Relaxed structures: Si0.375Ge0.625/Si0.5625Ge0.4375 on Si(001)

Each layer is strained to the substrate's lattice, and an alloy is one quasirandom cell.

A superlattice of the two layers (Ge47Si49), relaxed in r2SCAN:
96
Lattice="7.682 0 0 0 7.682 0 0 0 33.7135" pbc="T T T"
Si 7.678 3.854 0.646
Si 3.863 0.017 0.706
Si 3.848 3.826 0.658
Si 7.662 7.672 0.694
Ge 1.921 3.87 2.05
Si 5.764 0.014 2.076
Ge 5.764 3.826 2.063
Ge 1.921 7.653 2.086
Ge 1.914 1.933 3.493
Si 5.769 1.899 3.459
Si 1.945 5.749 3.509
Ge 5.738 5.784 3.5
Ge 3.878 1.924 4.889
Ge 7.645 1.924 4.909
Ge 0.028 5.755 4.915
Si 3.817 5.755 4.904
Ge 3.866 3.861 6.34
Ge 3.834 7.659 6.317
Ge 0.007 0.002 6.362
Ge 7.656 3.837 6.384
Ge 1.935 0.028 7.81
Ge 1.934 3.813 7.809
Si 5.747 3.848 7.782
Ge 5.748 7.673 7.783
Si 1.95 1.919 9.238
Ge 5.73 1.949 9.206
Ge 5.733 5.73 9.214
Ge 1.947 5.763 9.245
Ge 0.021 1.924 10.637
Si 3.821 1.924 10.634
Si 3.854 5.758 10.658
Ge 7.667 5.759 10.663
Si 3.869 0.005 11.996
Si 7.654 0.003 12.048
Si 3.836 3.837 11.999
Si 0.004 3.839 12.05
Si 5.746 0.028 13.405
Ge 5.747 3.81 13.421
Ge 1.934 3.873 13.435
Ge 1.934 7.651 13.397
Ge 1.929 1.905 14.836
Si 5.75 1.887 14.822
Ge 5.728 5.795 14.824
Si 1.951 5.778 14.859
Ge 7.652 1.883 16.243
Ge 0.016 5.795 16.242
Ge 3.868 1.886 16.268
Si 3.825 5.794 16.254
Ge 0.011 3.838 17.667
Ge 3.827 3.872 17.661
Si 3.845 7.65 17.677
Si 7.676 7.68 17.684
Si 1.919 7.661 19.024
Si 5.762 7.674 19.047
Ge 5.761 3.843 19.12
Si 1.919 3.859 19.072
Ge 1.925 1.905 20.44
Si 1.896 5.775 20.419
Si 5.757 1.87 20.467
Si 5.785 5.807 20.456
Si 3.858 1.881 21.841
Si 7.666 1.882 21.831
Si 0.005 5.799 21.812
Ge 3.835 5.801 21.82
Si 3.82 0.021 23.247
Ge 3.851 3.817 23.22
Ge 7.674 3.845 23.186
Si 0.021 7.676 23.215
Ge 5.77 0.005 24.625
Si 1.912 7.666 24.598
Ge 5.772 3.836 24.686
Ge 1.912 3.857 24.654
Ge 1.89 1.872 26.044
Si 1.92 5.807 26.014
Si 5.763 5.78 26.043
Si 5.79 1.902 26.072
Ge 0.004 5.805 27.43
Ge 3.837 5.806 27.431
Ge 3.858 1.882 27.462
Si 7.665 1.883 27.461
Ge 0.025 3.822 28.834
Si 7.675 0.023 28.871
Ge 3.815 3.851 28.866
Si 3.848 7.676 28.9
Si 1.912 7.667 30.226
Si 5.771 0.006 30.254
Ge 5.771 3.837 30.288
Si 1.909 3.861 30.273
Ge 1.919 1.908 31.645
Si 1.89 5.779 31.618
Si 5.793 5.796 31.63
Si 5.765 1.888 31.667
Si 3.861 1.907 33.036
Si 7.664 1.907 33.046
Ge 3.845 5.778 33.001
Si 7.679 5.779 33.012
